Relaxed structures: CaY on amorphous HfO2

The learned potential PET-MAD made the oxide and the electrode by melting and quenching. DFT then relaxed the atoms toward forces of 0.1 eV/Å.

A periodic stack of oxide and electrode (Ca16Hf42O84Y16), relaxed in r2SCAN:
158
Lattice="10.5 0 0 0 10.5 0 0 0 25.7683" pbc="T T T"
O 10.307 10.128 0.047
Hf 5.152 0.467 0.249
Hf 3.833 6.023 0.228
O 7.123 9.996 0.704
O 0.951 2.369 0.904
Hf 6.827 6.989 0.932
O 0.177 7.865 1.158
O 0.3 4.825 1.396
O 3.185 4.516 1.543
O 5.429 5.866 1.642
O 4.602 9.612 1.574
O 1.821 10.274 1.747
O 3.089 7.209 1.782
O 9.016 0.998 1.867
O 5.792 1.439 1.994
O 8.557 6.625 2.14
Hf 10.401 9.754 2.136
Hf 1.675 3.513 2.425
Hf 0.181 6.396 2.605
O 6.494 7.992 2.704
Hf 6.67 9.985 2.728
Hf 3.166 9.089 2.887
Hf 3.897 5.764 3.202
O 8.653 9.193 3.241
O 2.659 2.048 3.466
Hf 4.655 2.03 3.537
O 0.981 8.19 3.467
Hf 8.95 2.045 3.604
O 5.063 3.973 3.573
O 1.896 5.351 3.598
O 0.117 3.245 3.761
O 10.321 0.403 3.987
Hf 8.082 7.34 4.041
O 4.906 10.422 3.98
O 4.035 7.685 4.141
O 7.48 0.742 4.289
O 7.844 3.562 4.28
O 9.64 5.905 4.311
O 2.283 10.019 4.697
O 6.798 6.18 5.128
Hf 1.35 1.353 5.265
O 4.294 5.505 5.266
O 6.888 8.82 5.263
Hf 6.121 4.227 5.412
O 5.378 2.162 5.455
Hf 9.63 4.209 5.517
O 9.483 8.187 5.502
Hf 1.056 8.575 5.467
Hf 8.853 10.108 5.465
O 9.694 2.087 5.74
Hf 5.247 7.397 5.795
Hf 5.787 0.12 5.891
O 2.381 2.997 5.984
Hf 2.599 5.066 6.383
O 0.243 10.219 6.447
O 2.143 7.266 6.454
O 8.036 4.24 6.796
O 0.52 4.843 6.769
O 4.844 9.067 6.944
O 7.602 0.302 6.97
Y 3.84 2.229 7.562
Y 7.639 2.369 8.034
Ca 8.002 6.135 8.135
Y 3.255 7.926 8.27
Ca 0.333 0 8.69
Ca 6.361 9.66 8.834
Ca 0.811 4.189 8.948
Y 4.747 4.956 8.886
Ca 0.167 7.341 11.326
Y 5.505 1.954 11.513
Ca 8.09 4.375 11.494
Ca 5.646 7.316 11.537
Ca 2.862 9.854 11.583
Ca 0.25 2.023 11.854
Y 2.918 4.77 11.944
Y 8.229 10.165 11.91
Y 3.006 2.106 14.186
Y 5.452 9.882 14.27
Ca 5.533 4.79 14.438
Ca 8.345 7.312 14.439
Y 7.892 1.715 14.492
Ca 0.148 4.427 14.73
Y 2.644 7.319 14.713
Y 0.226 10.063 14.765
Y 5.199 2.003 16.742
Y 7.943 9.422 17.21
Y 2.811 4.809 17.326
Y 0.433 7.476 17.348
Ca 2.092 0.938 17.884
Ca 6.449 5.865 17.982
Ca 4.261 8.449 17.985
Ca 8.634 2.531 18.12
O 4.6 0.973 18.677
O 0.484 5.224 18.659
O 8.238 0.376 19.009
O 0.159 1.788 19.024
O 6.275 8.975 19.083
Hf 4.344 2.933 19.607
O 2.914 4.582 19.649
O 4.912 6.881 19.615
Hf 10.074 10.379 19.609
Hf 6.31 0.408 19.725
O 6.591 2.495 19.669
Hf 1.012 3.504 19.681
Hf 9.586 6.178 19.906
O 9.116 4.002 20.072
O 7.457 6.072 20.134
O 2.587 2.085 20.248
O 1.612 10.069 20.199
O 9.679 8.607 20.719
O 5.291 4.38 20.765
Hf 6.401 7.767 20.83
Hf 7.265 3.986 20.997
Hf 3.871 5.821 21.016
Hf 1.236 8.29 21.207
O 4.897 0.839 21.328
O 6.983 9.877 21.506
O 9.883 0.522 21.63
Hf 2.907 0.569 21.559
O 0.768 3.455 21.727
O 2.131 6.579 21.755
O 10.099 6.155 21.896
O 3.023 9.123 22.119
O 4.942 7.29 22.225
O 7.813 2.359 22.251
O 7.767 7.528 22.348
Hf 9.826 2.27 22.574
O 3.206 4.481 22.558
Hf 8.942 9.189 22.627
O 7.199 4.83 22.878
Hf 1.207 5.134 22.934
Hf 6.341 0.865 22.973
O 0.444 8.812 23.01
O 5.369 2.677 23.192
O 2.444 1.42 23.293
O 9.666 4.154 23.575
Hf 8.711 6.166 23.597
O 8.161 0.169 23.764
Hf 3.963 8.356 23.799
Hf 3.558 3.113 23.976
O 5.111 10.085 24.073
O 10.397 1.743 24.431
O 9.055 8.036 24.427
O 2.654 6.898 24.539
Hf 6.725 3.796 24.562
O 1.76 3.945 24.589
O 0.169 6.087 24.56
O 2.346 9.425 24.882
O 6.57 1.659 25.02
Hf 0.623 8.079 24.969
O 4.847 4.389 25.065
O 7.572 5.612 25.298
O 5.21 7.432 25.298
Hf 1.623 0.748 25.426
Hf 10.403 3.773 25.493
O 3.53 1.619 25.648
Hf 8.51 0.938 25.655
O 8.467 3.027 25.705

A periodic stack of oxide and electrode (Ca16Hf42O84Y16), relaxed in r2SCAN:
158
Lattice="10.5 0 0 0 10.5 0 0 0 25.9057" pbc="T T T"
O 4.835 0.954 0.102
Hf 7.68 10.485 0.07
Hf 5.524 3.005 0.204
O 9.877 7.534 0.395
O 7.413 1.904 0.576
O 1.31 5.535 1
Hf 2.854 7.185 0.982
O 9.502 9.919 1.039
O 4.03 9.158 1.31
O 2.572 0.921 1.537
O 7.301 6.674 1.532
O 10.091 2.859 1.588
Hf 5.732 8.085 1.651
Hf 0.655 0.99 1.853
O 6.589 10.043 1.917
O 4.616 2.608 1.96
O 6.826 4.045 2.093
Hf 4.62 0.603 2.233
O 4.336 6.543 2.189
Hf 8.202 2.582 2.341
Hf 10.187 8.176 2.349
O 1.7 7.956 2.461
Hf 0.505 4.506 2.652
Hf 4.574 4.526 2.675
O 9.789 6.124 2.676
O 2.521 4.361 3.026
Hf 7.749 5.608 3.196
O 0.516 10.072 3.286
O 8.673 1.012 3.473
O 8.617 8.449 3.579
O 0.905 2.186 3.72
O 8.893 3.942 3.747
O 5.929 1.099 3.805
O 5.785 8.448 3.78
O 3.477 0.171 3.877
Hf 7.253 9.956 4.117
O 5.911 5.291 4.153
O 4.336 3.192 4.459
Hf 2.173 9.221 4.544
O 0.708 4.745 4.836
Hf 2.337 3.266 4.876
O 0.583 7.82 4.942
Hf 10.174 0.904 4.983
O 8.361 6.158 5.053
O 3.167 7.482 5.075
Hf 4.655 1.107 5.469
Hf 9.163 7.862 5.637
Hf 5.138 8.203 5.732
O 8.798 10.044 5.72
Hf 5.291 4.457 5.917
Hf 9.247 4.498 5.914
Hf 1.697 6.314 5.926
O 6.128 10.199 5.92
O 1.07 10.309 5.857
O 2.797 1.85 6.168
O 9.826 2.494 6.173
O 3.08 4.698 6.195
O 3.693 9.667 6.241
O 5.424 2.539 6.699
O 7.287 4.461 6.724
O 5.211 6.384 6.696
Y 7.48 9.758 7.625
Ca 2.325 0.267 7.705
O 2.034 6.66 7.838
Y 7.072 6.397 7.971
Ca 10.037 2.374 8.429
Ca 2.722 4.392 8.517
Ca 6.566 2.855 8.561
Ca 3.792 7.691 8.832
Ca 0.022 6.946 8.896
Y 8.43 0.804 11.15
Y 4.339 1.259 11.326
Y 8.721 4.492 11.325
Y 1.011 2.679 11.546
Ca 5.149 4.783 11.542
Y 1.697 9.732 11.661
Ca 5.717 8.545 11.94
Ca 1.881 6.174 12.141
Y 9.381 8.044 12.601
Y 6.769 2.315 13.908
Y 10.3 0.773 14.175
Y 2.794 2.823 14.334
Y 10.447 4.541 14.409
Ca 7.311 6.03 14.792
Y 3.522 10.078 14.833
Ca 3.721 6.313 15.294
Y 0.566 8.048 15.695
Ca 7.319 9.74 16.487
Ca 5.073 2.547 17.136
Ca 8.688 3.283 17.086
Y 0.98 0.935 17.482
Ca 1.635 4.786 18.259
Y 3.248 8.776 18.301
Ca 6.136 6.341 18.448
O 9.672 1.791 18.611
O 7.145 9.893 18.834
O 1.839 2.625 19.083
O 4.993 2.188 19.307
Hf 7.828 1.259 19.408
O 7.4 3.276 19.675
O 4.786 7.629 19.801
Hf 3.283 1.374 19.872
O 5.221 4.942 20.012
O 4.032 10.038 20.059
O 1.205 0.388 20.254
O 10.358 4.417 20.311
O 2.335 5.59 20.304
Hf 5.882 9.393 20.308
Hf 0.255 2.355 20.404
Hf 8.312 4.94 20.42
O 7.495 6.743 20.388
O 10.085 7.542 20.938
O 6.587 0.736 21.053
O 9.035 1.585 21.086
Hf 5.678 3.23 21.071
Hf 4.074 6.175 21.058
Hf 0.511 9.322 21.336
O 3.839 2.296 21.606
Hf 0.755 5.991 21.568
O 2.062 7.822 21.63
O 9.029 9.621 21.828
Hf 8.322 7.652 22.098
O 6.478 8.66 22.078
O 1.104 2.356 22.224
O 9.139 5.604 22.284
O 4.522 4.624 22.481
Hf 7.914 0.955 22.749
O 6.686 2.641 22.826
O 1.735 4.936 22.954
O 4.344 7.124 22.959
Hf 2.918 3.207 23.166
O 0.993 9.745 23.247
Hf 7.94 4.207 23.439
O 9.117 2.602 23.529
Hf 2.552 7.932 23.627
O 6.836 6.612 23.785
O 0.634 7.108 23.759
Hf 5.769 8.578 24.029
O 2.614 1.417 24.079
Hf 0.426 1.668 24.055
O 8.78 8.139 24.079
O 3.949 9.423 24.069
O 6.711 10.449 24.117
O 9.21 0.296 24.434
Hf 4.872 5.544 24.459
O 1.066 3.361 24.823
O 4.116 3.586 24.768
O 9.246 5.185 24.943
Hf 0.823 5.335 24.931
O 2.792 6.245 24.942
O 6.597 4.476 25.02
Hf 10.402 9.073 24.963
Hf 3.028 0.129 25.522
Hf 8.114 6.745 25.508
O 4.933 7.261 25.639
O 1.942 8.675 25.563
O 0.879 0.503 25.709
O 6.931 8.584 25.819

A periodic stack of oxide and electrode (Ca16Hf42O84Y16), relaxed in r2SCAN:
158
Lattice="10.5 0 0 0 10.5 0 0 0 24.8669" pbc="T T T"
O 1.075 1.086 0.308
Hf 0.847 4.608 0.366
O 7.486 3.088 0.626
Hf 6.036 9.568 0.743
O 9.679 5.831 0.973
O 4.481 2.773 1.066
O 10.093 3.223 1.219
O 7.133 5.664 1.241
O 1.777 6.329 1.185
O 4.45 6.371 1.399
O 7.552 8.1 1.548
O 9.918 9.632 1.516
O 4.498 0.317 1.733
Hf 6.344 1.843 1.698
Hf 0.882 8.194 1.721
O 2.181 9.702 1.745
Hf 10.194 1.213 1.817
O 2.202 3.953 1.838
O 7.358 0.085 1.99
Hf 8.491 4.312 2.042
O 5.293 8.569 2.428
Hf 3.294 2.405 2.746
Hf 6.171 6.737 2.661
Hf 3.044 5.66 2.773
O 1.269 1.641 2.878
O 8.175 2.405 3.008
Hf 8.499 9.206 3.115
O 2.441 7.769 3.217
Hf 3.684 9.462 3.179
O 10.243 7.976 3.424
O 5.442 2.134 3.549
O 4.063 4.082 3.513
O 7.003 4.913 3.608
O 9.742 0.327 3.816
O 9.55 4.829 3.759
O 3.273 0.76 4.128
O 4.712 6.381 4.179
O 7.563 7.597 4.186
O 1.763 5.625 4.33
O 7.275 10.311 4.604
Hf 5.623 3.996 4.819
Hf 1.174 0.982 4.857
Hf 8.354 1.537 4.916
Hf 1.188 7.588 4.903
O 2.105 2.915 4.973
Hf 5.299 0.669 5.105
O 4.667 9.253 5.084
Hf 0.487 4.281 5.165
Hf 8.348 5.837 5.155
O 1.547 9.551 5.268
O 10.149 2.327 5.42
O 6.645 2.422 5.735
O 10.285 6.482 5.794
O 6.499 5.497 6.045
Hf 4.365 6.497 6.192
O 4.168 4.45 6.265
Y 6.922 8.833 6.381
O 8.995 4.39 6.453
O 2.564 7.294 6.461
O 4.209 1.479 6.615
Hf 2.892 2.986 6.991
O 1.167 4.21 7.063
Ca 3.111 9.657 7.056
Y 9.996 2.691 7.789
Y 6.271 1.459 7.941
Ca 0.663 6.266 7.919
Ca 7.419 5.083 8.098
Ca 5.58 7.934 9.706
Y 8.862 10.072 9.729
Ca 1.955 1.223 10.136
Ca 4.644 4.295 10.4
Ca 1.862 8.22 10.727
Y 9.031 6.57 11.017
Y 8.288 2.963 11.073
Y 1.037 4.416 11.093
Ca 5.386 0.665 11.238
Y 10.352 1.174 13.197
Y 3.241 2.925 13.363
Ca 7.362 8.998 13.37
Y 3.31 6.288 13.454
Ca 6.925 5.397 13.658
Y 0.148 7.917 13.738
Ca 3.193 9.958 14.107
Y 10.391 4.547 14.224
Y 6.837 1.877 14.362
Y 4.8 4.303 16.443
Ca 1.877 2.72 16.617
Y 1.899 6.705 16.611
Ca 5.109 8.075 16.602
Ca 8.857 6.601 16.987
Ca 9.184 10.065 16.97
Ca 8.68 3.024 17.319
O 3.931 2.698 17.694
Y 5.395 1.118 17.907
O 3.133 7.783 18.158
O 0.416 6.865 18.369
O 6.2 6.943 18.434
O 5.063 9.564 18.517
O 8.508 8.373 18.642
O 6.838 3.043 18.706
O 8.99 4.908 18.715
O 0.228 10.034 18.658
O 1.421 2.963 18.866
Hf 0.563 4.934 19.033
Hf 4.148 6.156 19.037
Hf 6.928 5.032 19.096
Hf 6.689 8.713 19.439
Hf 3.591 3.531 19.532
O 2.685 0.473 19.57
Hf 0.641 1.258 19.625
O 9.213 1.828 19.589
Hf 10.284 8.318 19.683
Hf 3.311 9.068 19.737
O 2.462 5.347 20.152
Hf 7.329 1.814 20.275
O 5.059 1.9 20.257
O 5.181 4.859 20.42
O 4.777 7.738 20.512
O 1.614 8.541 20.657
O 7.533 5.89 20.896
O 0.32 4.229 21.029
O 10.153 6.839 21.212
Hf 3.41 1.318 21.365
O 6.982 8.841 21.417
O 9.74 9.458 21.408
O 1.243 1.573 21.494
O 7.519 3.492 21.619
O 4.082 9.89 21.606
O 3.34 3.42 21.87
Hf 9.233 5.054 21.968
O 7.335 0.876 22.086
Hf 1.94 4.94 22.146
Hf 6.13 5.079 22.203
Hf 5.262 8.463 22.408
O 2.47 6.917 22.584
Hf 0.763 8.117 22.598
Hf 8.367 9.681 22.795
O 1.236 10.098 23.095
O 9.418 3.155 23.178
O 5.066 6.57 23.151
Hf 0.344 1.649 23.313
O 5.672 3.467 23.388
O 0.311 5.565 23.381
O 7.807 5.612 23.421
O 3.437 1.208 23.526
Hf 7.559 2.339 23.539
O 1.528 3.229 23.798
O 9.495 8.154 23.766
O 6.877 8.636 23.936
O 9.067 0.746 23.962
Hf 3.822 3.101 24.076
O 3.021 4.974 24.145
O 4.282 8.894 24.357
Hf 3.378 6.895 24.531
O 1.72 8.243 24.594
Hf 2.529 10.203 24.616
O 6.306 0.887 24.68
Hf 8.267 6.904 24.85

A periodic stack of oxide and electrode (Ca16Hf42O84Y16), relaxed in r2SCAN:
158
Lattice="10.5 0 0 0 10.5 0 0 0 25.4431" pbc="T T T"
O 9.552 0.267 0.068
O 4.832 0.495 0.197
Hf 5.493 4.477 0.234
O 8.934 8.266 0.201
Hf 3.279 1.915 0.516
Hf 3.444 7.268 0.531
Hf 7.267 7.111 0.74
O 1.314 1.31 0.839
O 9.09 5.919 1.032
O 1.653 6.392 1.078
O 7.138 10.215 1.124
O 9.195 2.844 1.293
O 2.996 9.133 1.291
O 5.304 7.86 1.396
O 4.101 5.538 1.47
O 5.096 2.893 1.559
Hf 7.216 1.852 1.735
O 0.572 9.396 1.824
O 6.685 5.393 1.869
Hf 5.045 9.905 1.914
O 2.594 3.253 1.993
Hf 9.083 9.443 2.084
O 3.464 0.905 2.393
Hf 8.85 4.556 2.454
O 7.796 7.904 2.575
Hf 2.295 5.093 2.667
O 8.673 0.697 2.901
O 5.898 0.932 3.137
O 7.488 3.196 3.137
O 0.251 4.313 3.13
Hf 2.039 10.107 3.075
Hf 5.154 5.643 3.321
Hf 4.088 2.76 3.447
O 3.277 6.581 3.741
O 4.35 9.438 3.839
O 1.058 1.074 3.993
O 9.561 8.961 4.093
O 8.264 5.425 4.397
Hf 0.67 2.932 4.548
O 5.482 4.003 4.525
O 2.549 3.858 4.636
O 5.772 7.147 4.645
Hf 7.713 7.641 4.574
O 2.002 8.951 4.669
Hf 8.85 0.391 4.915
O 9.285 2.437 4.992
O 7.225 9.552 5.032
O 0.478 6.39 5.101
Hf 5.479 0.194 5.206
Hf 7.411 3.529 5.215
O 4.177 1.719 5.269
Hf 3.819 7.933 5.268
O 7.149 1.469 5.7
Hf 0.402 8.329 5.808
Hf 2.094 5.506 6.134
O 0.522 3.968 6.335
O 4.109 5.78 6.286
O 8.767 7.468 6.29
O 10.072 10.216 6.357
Hf 9.607 5.581 6.489
O 4.664 9.315 6.496
Y 4.393 3.446 6.689
O 2.299 7.549 6.704
O 8.21 4.14 7.005
Y 7.462 1.927 7.921
Ca 0.488 0.203 8.328
Ca 4.623 6.375 8.39
Ca 8.446 8.358 8.414
Y 0.929 3.924 8.65
Ca 4.599 10.052 8.67
Y 1.241 7.174 8.811
Y 7.915 4.884 9.228
Y 5.543 3.126 10.568
Y 9.033 2.061 11.036
Ca 2.414 1.594 11.146
Y 2.992 5.291 11.408
Ca 6.361 7.035 11.451
Y 10.052 5.826 11.777
Y 2.57 8.672 11.784
Ca 5.907 0.306 12.741
Y 0.618 3.269 13.632
Y 7.622 3.751 13.631
Ca 9.747 9.662 13.66
Y 1.726 6.636 14.291
Ca 4.159 3.515 14.357
Ca 5.123 7.335 14.678
Y 2.572 0.2 14.779
Ca 9.106 6.112 15.956
Ca 6.389 0.574 16.828
Y 10.062 2.17 16.755
Ca 2.07 4.681 17.305
Ca 2.129 8.33 17.462
Ca 5.88 4.016 17.755
Ca 5.755 7.458 18.032
O 8.663 1.047 18.065
Y 2.534 1.424 18.203
O 5.895 1.831 18.739
O 0.283 8.568 18.803
O 3.916 3.69 18.99
Hf 10.153 10.4 19.114
O 7.675 3.892 19.238
O 3.646 7.604 19.258
O 5.778 5.723 19.546
O 1.731 5.265 19.644
O 6.155 8.943 19.645
Hf 7.66 1.971 19.671
Hf 0.058 6.754 19.705
O 3.907 0.362 19.765
O 8.534 7.269 20.039
Hf 0.707 3.439 20.139
Hf 3.791 5.546 20.065
Hf 4.293 9.07 20.45
O 8.353 0.035 20.47
O 2.307 2.151 20.546
Hf 4.511 2.275 20.467
Hf 7.6 5.426 20.556
O 9.737 5.064 20.723
O 9.531 2.356 20.76
O 0.528 0.111 21.014
Hf 7.479 8.694 21.118
O 1.046 7.432 21.229
O 6.404 2.17 21.333
O 4.006 4.117 21.57
O 3.889 6.825 21.846
O 6.815 6.863 21.877
O 2.904 9.486 22.019
Hf 9.482 0.801 22.114
Hf 2.116 0.839 22.195
O 1.095 3.714 22.24
O 5.583 9.091 22.158
O 7.64 4.309 22.303
O 4.13 1.28 22.375
Hf 2.171 7.643 22.748
Hf 9.684 4.435 22.788
O 8.626 9.515 22.752
Hf 2.941 4.305 23.331
Hf 6.742 2.702 23.37
O 9.539 6.3 23.359
Hf 5.487 7.04 23.354
O 0.516 0.825 23.539
O 8.964 2.375 23.504
O 6.627 0.696 23.733
O 1.775 5.915 23.722
Hf 4.67 10.267 23.692
O 4.853 3.296 24.086
O 3.906 8.264 24.175
O 2.761 0.307 24.323
O 4.187 5.716 24.427
O 1.031 8.253 24.392
O 6.511 8.412 24.54
O 2.2 3.009 24.613
Hf 7.918 9.834 24.618
O 6.654 5.868 24.674
O 10.375 4.333 24.754
Hf 0.024 6.424 25.059
Hf 10.392 2.384 25.213
Hf 1.081 10.03 25.323
O 7.032 3.041 25.385

A periodic stack of oxide and electrode (Ca16Hf42O84Y16), relaxed in r2SCAN:
158
Lattice="10.5 0 0 0 10.5 0 0 0 25.3524" pbc="T T T"
Hf 5.875 4.082 0.138
Hf 1.308 1.558 0.214
O 7.845 5.242 0.622
O 9.804 2.127 0.668
Hf 7.725 1.251 0.849
O 5.771 2.233 0.897
Hf 0.025 8.84 0.875
O 0.152 4.628 1.016
O 6.316 10.231 1.189
O 1.243 10.362 1.273
O 2.311 5.842 1.462
O 8.954 9.979 1.547
O 6.901 7.413 1.732
O 1.642 2.594 1.844
O 9.503 7.289 1.78
O 3.888 9.668 1.793
O 5.733 4.732 2.035
O 1.254 8.091 2.305
O 7.943 2.636 2.415
Hf 10.001 3.091 2.568
Hf 0.625 6.076 2.594
Hf 7.455 5.582 2.74
O 4.116 1.678 2.901
Hf 8.222 8.607 2.883
Hf 5.365 0.053 3.026
Hf 5.81 2.913 3.097
O 9.304 4.921 3.057
Hf 2.283 9.677 3.086
O 1.138 4.239 3.637
Hf 2.55 2.677 3.69
O 1.61 0.856 3.947
O 6.742 9.422 3.938
O 4.172 3.843 4.213
O 9.763 1.98 4.325
O 7.579 6.915 4.276
O 7.003 4.254 4.418
O 3.991 9.843 4.383
O 9.303 8.931 4.546
O 6.208 1.607 4.635
O 0.473 6.476 4.648
O 1.757 8.794 4.839
O 4.185 6.811 5.202
Hf 8.053 2.329 5.427
O 1.774 2.78 5.665
Hf 0.756 4.718 5.72
Hf 0.556 1.061 5.781
Hf 3.565 8.525 5.848
Hf 7.427 8.99 5.795
O 9.3 4.159 5.857
Hf 4.432 4.964 5.856
Hf 7.838 5.559 5.938
Hf 0.192 8.022 5.976
O 7.717 0.372 6.293
Ca 5.304 0.936 6.646
O 5.553 8.948 6.599
O 2.572 5.047 6.661
O 8.56 7.537 6.69
O 0.075 9.95 6.89
O 4.635 3.19 7.071
O 2.071 8.02 7.233
Y 2.577 2.833 7.835
Y 9.502 3.655 8.233
Ca 8.794 0.47 8.307
Y 6.153 4.088 8.406
Y 1.884 6.197 8.499
Ca 5.425 7.888 8.639
Y 1.614 9.822 8.594
Y 8.927 6.926 8.821
Ca 4.553 0.533 10.866
Y 0.875 2.079 11.204
Ca 3.783 4.502 11.299
Y 9.766 9.331 11.324
Y 7.747 2.985 11.354
Y 10.329 5.417 11.588
Ca 6.875 6.847 11.946
Ca 2.574 7.859 12.162
Y 5.012 2.434 13.825
Ca 8.615 0.897 14.033
Y 1.751 0.255 14.154
Y 9.768 7.547 14.174
Y 8.277 4.433 14.438
Y 1.577 4.304 14.514
Ca 5.415 9.511 14.67
Ca 4.981 5.756 15.245
Ca 1.863 7.766 16.81
Ca 3.438 1.761 17.081
Ca 10.379 2.346 17.182
Ca 8.575 9.453 17.228
Ca 6.776 2.6 17.303
Y 9.072 5.926 17.505
O 0.604 6.465 18.235
O 9.945 0.488 18.358
O 1.797 2.293 18.775
O 4.95 2.395 18.838
O 9.949 4.163 18.825
Hf 1.483 4.74 18.902
Ca 5.095 5.303 19.025
O 8.772 7.595 18.974
O 7.279 9.765 19.127
Hf 1.255 0.139 19.167
O 7.624 1.751 19.197
O 5.147 7.599 19.235
O 1.925 8.707 19.189
O 3.835 0.229 19.377
O 3.272 4.253 19.932
Hf 5.989 0.87 19.963
Hf 0.158 7.647 19.956
Hf 8.893 0.231 20.148
Hf 3.879 8.836 20.052
Hf 3.344 2.221 20.234
Hf 7.007 7.946 20.193
O 6.944 5.859 20.252
O 1.855 6.283 20.353
Hf 9.373 4.036 20.745
O 9.877 1.881 20.901
O 5.624 9.509 21.048
O 1.929 0.818 21.14
O 0.87 3.986 21.194
O 9.622 6.07 21.212
O 7.524 3.656 21.441
O 4.909 1.816 21.477
O 8.439 8.947 21.453
O 7.396 0.76 21.62
Hf 2.608 5.137 21.76
O 4.559 5.709 21.82
O 0.583 8.16 21.916
O 3.269 8.392 21.889
Hf 6.559 5.344 22.169
O 2.831 3.03 22.264
O 6.402 7.465 22.275
Hf 0.811 2.182 22.366
Hf 7.541 2.25 22.996
O 9.446 3.092 23.019
Hf 7.119 9.603 22.972
Hf 9.765 7.068 23.058
Hf 1.74 9.297 23.094
O 5.886 3.556 23.314
Hf 4.427 7.367 23.318
Hf 4.295 2.27 23.483
O 8.149 5.683 23.526
O 0.845 0.546 23.637
O 2.773 6.099 23.607
O 5.584 0.684 23.732
O 0.22 5.63 24.023
O 8.073 0.519 24.139
O 8.448 8.258 24.163
O 1.143 3.183 24.29
O 3.297 8.834 24.346
O 5.585 6 24.436
O 0.58 8.298 24.395
O 5.815 8.612 24.418
O 3.236 1.102 24.819
Hf 9.419 4.194 24.824
O 7.672 3.004 24.913
O 3.839 3.83 24.938
Hf 7.177 7.043 25.148
Hf 2.06 4.919 25.161
Hf 4.63 10.111 25.319

A periodic stack of oxide and electrode (Ca16Hf42O84Y16), relaxed in r2SCAN:
158
Lattice="10.5 0 0 0 10.5 0 0 0 26.2198" pbc="T T T"
O 6.983 0.963 0.026
O 1.749 6.855 0.004
O 9.807 0.178 0.159
Hf 3.001 1.817 0.184
O 8.59 3.49 0.375
O 3.145 3.812 0.542
O 4.581 8.468 0.494
Hf 6.619 2.923 0.708
Hf 6.162 6.97 0.732
O 4.453 5.879 0.772
O 0.059 5.324 0.919
Hf 5.49 10.221 0.865
O 7.185 8.998 1.099
O 4.899 1.798 1.472
O 8.096 6.42 1.457
Hf 10.224 3.423 1.58
O 2.189 0.981 1.822
O 9.875 8.242 1.837
O 1.811 8.921 1.751
Hf 0.961 6.993 1.944
Hf 0.088 10.148 1.939
O 5.855 4.141 2.283
Hf 3.85 4.762 2.331
O 10.246 1.646 2.589
O 2.756 6.429 2.705
O 7.2 2.129 2.839
O 6.115 7.189 2.784
O 4.853 10.191 2.801
O 1.315 3.745 2.902
Hf 8.06 8.155 2.905
O 8.797 10.127 3.029
O 9.127 4.059 3.276
Hf 2.91 9.496 3.353
Hf 5.22 1.601 3.574
O 3.608 2.952 3.594
Hf 1.78 1.904 3.671
O 0.572 6.142 3.827
Hf 7.17 4.16 3.863
O 1.02 10.32 3.909
Hf 8.755 1.39 4.135
O 4.462 5.482 4.182
O 6.843 8.822 4.479
O 3.357 0.705 4.644
O 3.882 8.266 4.591
Hf 0.111 4.422 4.694
O 9.228 7.789 4.696
Hf 2.459 6.735 4.797
Hf 5.593 7.201 4.792
O 6.804 0.872 5.041
O 5.726 3.247 5.01
O 7.265 5.814 4.973
O 0.328 2.351 5.077
Hf 0.247 9.009 5.412
O 2.018 4.728 5.642
O 9.233 0.096 5.66
Hf 4.064 4.269 5.869
Hf 7.313 9.697 6.244
O 4.146 6.349 6.345
O 9.902 5.261 6.383
Hf 8.478 6.673 6.408
O 1.318 7.463 6.448
O 1.537 10.152 6.628
O 6.524 7.691 6.676
Hf 3.455 0.48 6.812
O 3.995 2.418 6.827
Y 6.479 2.257 6.882
O 5.439 10.451 7.049
O 9.049 8.533 7.145
Ca 10.386 1.417 7.245
Y 1.228 5.472 7.75
Y 5.232 6.487 8.214
Y 1.799 8.718 8.413
Y 3.917 3.13 9.02
Y 8.89 8.446 9.313
Y 5.364 10.073 9.303
Ca 8.297 4.794 9.673
Y 1.959 0.854 10.322
Ca 8.614 1.265 11.02
Y 1.467 4.567 11.189
Y 3.488 7.597 11.208
Ca 5.299 4.406 12.307
Ca 4.852 0.847 12.639
Ca 6.934 8.082 12.641
Ca 0.345 8.738 12.814
Y 1.394 2.058 13.597
Ca 9.143 4.595 13.716
Ca 2.505 5.498 14.581
Y 8.185 0.827 15.082
Ca 3.594 9.023 15.256
Ca 6.219 5.964 15.888
Y 4.02 2.101 16.109
Y 0.833 0.578 16.448
Ca 9.994 7.701 16.874
Ca 0.314 3.96 17.082
Ca 6.269 9.556 17.927
Ca 7.175 3.033 17.996
Ca 3.648 5.12 18.843
O 9.89 6.814 18.937
Y 2.879 10.123 19.015
Y 9.594 0.338 19.13
O 1.359 4.404 19.164
O 3.249 1.719 19.357
O 6.886 4.713 19.394
O 7.272 8.364 19.633
Hf 7.954 6.445 19.663
Hf 1.422 2.536 20.007
O 5.229 10.332 20.011
Hf 0.677 6.102 20.356
O 10.053 1.986 20.577
O 2.825 6.294 20.698
O 4.248 3.843 20.803
Hf 4.645 1.618 20.884
O 9.314 5.6 21.036
O 8.836 10.127 21.12
O 2.654 9.664 21.217
Hf 6.264 4.246 21.304
Hf 6.639 9.387 21.265
O 6.809 6.216 21.389
O 0.706 7.69 21.71
O 2.372 2.146 21.762
O 0.997 4.615 21.866
O 7.914 3.34 22.048
Hf 3.141 7.864 22.049
O 5.181 8.178 22.12
O 6.728 0.744 22.221
Hf 8.749 1.473 22.151
Hf 2.992 4.571 22.328
O 7.898 8.312 22.598
Hf 9.886 8.91 22.588
Hf 9.551 4.552 22.793
O 0.326 0.245 22.901
Hf 2.449 0.362 22.924
O 4.369 1.077 22.89
O 5.179 4.89 23.009
O 9.953 2.694 23.445
O 2.804 6.351 23.395
Hf 6.655 6.894 23.359
O 7.993 5.419 23.777
O 2.829 8.957 23.782
O 8.508 0.64 24.082
Hf 5.94 0.953 24.245
O 2.88 3.825 24.184
O 10.365 5.255 24.535
O 9.813 8.695 24.496
O 6.351 9.563 24.651
O 1.935 0.967 24.82
Hf 10.453 1.319 24.816
O 5.177 6.802 24.767
Hf 4.649 4.777 25.064
O 5.515 2.825 25.168
O 7.655 7.369 25.323
Hf 3.352 7.571 25.303
Hf 1.641 4.928 25.51
Hf 8.206 9.458 25.467
O 4.325 0.491 25.579
Hf 8.641 5.564 25.87
O 0.813 2.788 26.143
O 6.606 4.965 26.06
